Relaxed structures from a DFT study of the aqueous equilibrium [Ti(OH)4(H2O)2] + C7H6O3 ⇌ [Ti(C7H4O3)(OH)2(H2O)2] + 2 H2O; ligand, in any protonation state: salicylate

They can include metastable forms and fragments. Learned potentials proposed many of the starting structures.

A dissolved species (7 C, 10 H, 7 O and 1 Ti atoms, singlet), relaxed in B3LYP-D4 in a continuum of water:
25
pbc="F F F"
Ti -1.954 -0.657 0.12
O -0.16 -0.829 -0.513
C 0.862 0.018 -0.621
C 2.141 -0.497 -0.916
C 3.235 0.353 -1.045
C 3.083 1.74 -0.884
C 1.826 2.257 -0.597
C 0.701 1.421 -0.459
C -0.62 2.039 -0.166
O -1.644 1.243 0.034
O -0.766 3.265 -0.113
H 2.247 -1.577 -1.039
H 4.218 -0.068 -1.272
H 3.944 2.405 -0.982
H 1.69 3.332 -0.47
O -1.734 -2.782 0.444
O -3.399 -0.627 1.254
O -2.864 -0.892 -1.441
O -0.815 -0.553 2.112
H -0.822 -3.118 0.438
H -2.158 -3.152 1.236
H -3.474 -0.564 2.217
H -2.415 -0.897 -2.302
H -1.225 -0.992 2.873
H 0.102 -0.869 2.092

A dissolved species (7 C, 8 H, 6 O and 1 Ti atoms, singlet), relaxed in B3LYP-D4 in a continuum of water:
22
pbc="F F F"
Ti -2.05 0.295 -0.706
O -0.265 0.792 -0.452
C 0.781 0.24 0.183
C 1.987 0.962 0.22
C 3.104 0.434 0.862
C 3.043 -0.825 1.478
C 1.853 -1.543 1.443
C 0.708 -1.032 0.802
C -0.536 -1.845 0.792
O -0.604 -2.95 1.336
O -1.578 -1.343 0.168
H 2.022 1.941 -0.263
H 4.033 1.01 0.882
H 3.92 -1.238 1.981
H 1.788 -2.524 1.917
O -2.001 2.182 -1.798
O -2.82 -0.448 -2.16
O -3.217 0.951 0.514
H -1.115 2.55 -1.954
H -2.47 2.221 -2.648
H -2.403 -0.781 -2.972
H -4.18 0.952 0.376

A dissolved species (7 C, 12 H, 8 O and 1 Ti atoms, singlet), relaxed in B3LYP-D4 in a continuum of water:
28
pbc="F F F"
Ti -2.691 0.187 0.639
O 1.08 1.887 0.297
C 1.845 1.105 -0.494
C 3.19 1.47 -0.67
C 4.027 0.7 -1.472
C 3.543 -0.45 -2.116
C 2.213 -0.815 -1.944
C 1.342 -0.055 -1.139
C -0.07 -0.489 -0.981
O -0.832 0.274 -0.26
O -0.493 -1.535 -1.52
H 3.557 2.365 -0.165
H 5.07 0.999 -1.598
H 4.203 -1.051 -2.744
H 1.818 -1.706 -2.436
O -1.828 1.594 2.007
O -2.911 -1.525 -0.596
O -1.22 -1.3 2.038
O -3.511 1.323 -0.228
O -4.01 -0.458 1.805
H 0.17 1.496 0.304
H -2.021 -1.698 -1.042
H -1.455 1.245 2.833
H -2.363 2.368 2.249
H -3.168 -2.338 -0.132
H -0.28 -1.066 1.98
H -1.414 -1.333 2.987
H -3.792 -1.194 2.397

A dissolved species (7 C, 8 H, 6 O and 1 Ti atoms, singlet), relaxed in B3LYP-D4 in a continuum of water:
22
pbc="F F F"
Ti -0.553 -2.444 0.199
O -1.16 -0.708 -0.237
C -0.729 0.545 -0.301
C -1.636 1.554 -0.684
C -1.224 2.878 -0.763
C 0.102 3.242 -0.465
C 1.007 2.263 -0.087
C 0.612 0.909 0.001
C 1.56 -0.122 0.398
O 1.282 -1.329 0.5
O 2.792 0.288 0.658
H -2.663 1.266 -0.915
H -1.943 3.645 -1.062
H 0.416 4.286 -0.53
H 2.037 2.53 0.148
O 0.457 -3.433 -0.974
O -2.162 -3.254 -0.11
O -0.354 -2.883 1.979
H -3.047 -2.861 -0.062
H 0.447 -2.596 2.446
H 1.415 -3.302 -1.053
H 3.346 -0.473 0.915

A dissolved species with 12 outer waters (7 C, 34 H, 19 O and 1 Ti atoms, singlet), relaxed in B3LYP-D4 in a continuum of water:
61
pbc="F F F"
Ti -0.872 0.215 -0.649
O 0.785 -0.12 -1.65
C 1.782 0.685 -2.013
C 2.979 0.11 -2.495
C 4.048 0.906 -2.897
C 3.958 2.304 -2.837
C 2.779 2.882 -2.381
C 1.681 2.103 -1.969
C 0.441 2.803 -1.543
O -0.533 2.082 -1.061
O 0.323 4.032 -1.645
H 3.054 -0.978 -2.546
H 4.962 0.429 -3.262
H 4.797 2.929 -3.147
H 2.683 3.968 -2.339
O -0.815 -1.803 -0.085
O -2.08 0.58 0.702
O -2.039 -0.112 -2.006
O 0.637 0.472 0.984
H -0.029 -2.352 -0.315
H -1.219 -2.138 0.763
H -1.807 0.776 1.628
H -1.754 -0.134 -2.964
H 0.191 0.492 1.872
H 1.373 -0.194 1.036
O -0.873 0.821 3.161
H -0.95 0.033 3.757
H -0.387 1.537 3.633
O -1.323 -0.206 -4.579
H -1.294 -1.132 -4.862
H -0.429 0.156 -4.796
O -4.091 -1.908 -1.633
H -3.718 -2.79 -1.784
H -3.342 -1.285 -1.806
O -1.189 -1.525 4.482
H -1.938 -1.471 5.117
H -1.551 -1.984 3.689
O 1.121 0.877 -5.243
H 1.823 0.646 -4.612
H 1.441 0.551 -6.098
O 1.521 -2.69 -1.026
H 1.369 -1.846 -1.512
H 1.718 -3.367 -1.69
O -4.14 -1.218 1.071
H -4.236 -1.558 0.151
H -3.492 -0.482 0.958
O 2.676 -1.306 1.072
H 2.412 -1.953 0.382
H 2.686 -1.809 1.901
O 0.642 2.951 4.034
H 1.31 2.751 4.707
H 1.141 3 3.181
O -2.104 -2.646 2.099
H -2.268 -3.602 2.097
H -2.956 -2.223 1.797
O 1.778 2.962 1.521
H 1.441 2.091 1.207
H 2.741 2.902 1.441
O -3.247 -1.278 6.353
H -3.603 -2.128 6.656
H -4.016 -0.809 5.993

A dissolved species with 12 outer waters (7 C, 34 H, 19 O and 1 Ti atoms, singlet), relaxed in B3LYP-D4 in a continuum of water:
61
pbc="F F F"
Ti -0.531 0.308 -0.685
O 0.938 0.359 -1.961
C 1.914 1.248 -2.141
C 3.075 0.851 -2.837
C 4.116 1.748 -3.051
C 4.031 3.067 -2.576
C 2.893 3.467 -1.888
C 1.822 2.581 -1.657
C 0.629 3.074 -0.924
O -0.361 2.255 -0.719
O 0.561 4.248 -0.514
H 3.136 -0.177 -3.198
H 5.007 1.417 -3.59
H 4.85 3.769 -2.743
H 2.811 4.487 -1.509
O -0.067 -1.741 -0.605
O -1.494 0.292 0.894
O -1.921 0.08 -1.826
O 1.243 0.437 0.722
H 0.912 -1.895 -0.544
H -0.483 -2.254 0.144
H -1.045 0.375 1.768
H -1.821 0.017 -2.82
H 0.974 0.375 1.669
H 1.884 -0.287 0.546
O -1.556 -0.189 -4.464
H -0.767 -0.783 -4.388
H -2.246 -0.729 -4.877
O 0.068 0.437 3.163
H -0.284 1.281 3.537
H -0.365 -0.326 3.619
O -4.265 -1.325 -1.387
H -3.433 -0.825 -1.572
H -4.173 -2.151 -1.885
O -3.462 -1.512 1.252
H -3.904 -1.558 0.372
H -2.799 -0.782 1.137
O 2.596 -1.769 -0.245
H 3.164 -1.597 -1.012
H 3.028 -2.495 0.271
O -3.864 -1.336 3.961
H -4.424 -2.05 4.3
H -3.896 -1.429 2.979
O 0.716 -1.608 -3.875
H 0.873 -0.974 -3.136
H 0.489 -2.442 -3.437
O 3.727 -3.765 1.225
H 3.232 -4.596 1.151
H 3.709 -3.556 2.173
O -1.117 -1.868 4.057
H -2.084 -1.69 4.129
H -1.039 -2.356 3.21
O -1.147 4.472 1.646
H -1.116 5.408 1.894
H -0.556 4.398 0.856
O -1.236 -3.033 1.43
H -1.338 -3.991 1.326
H -2.148 -2.647 1.349
O -0.825 2.917 3.902
H -1.707 2.912 4.303
H -0.925 3.456 3.078
